Relaxed crystal structures

KRu(SO4)2 (R-3), relaxed in r2SCAN:
{"group": "R-3", "cell": {"a": 4.758, "c": 23.991}, "sites": [["K", "3a", 0, 0, 0], ["Ru", "3b", 0, 0, 0.5], ["S", "6c", 0, 0, 0.2383], ["O", "6c", 0, 0, 0.2988], ["O", "18f", 0.0134, 0.303, 0.2177]]}
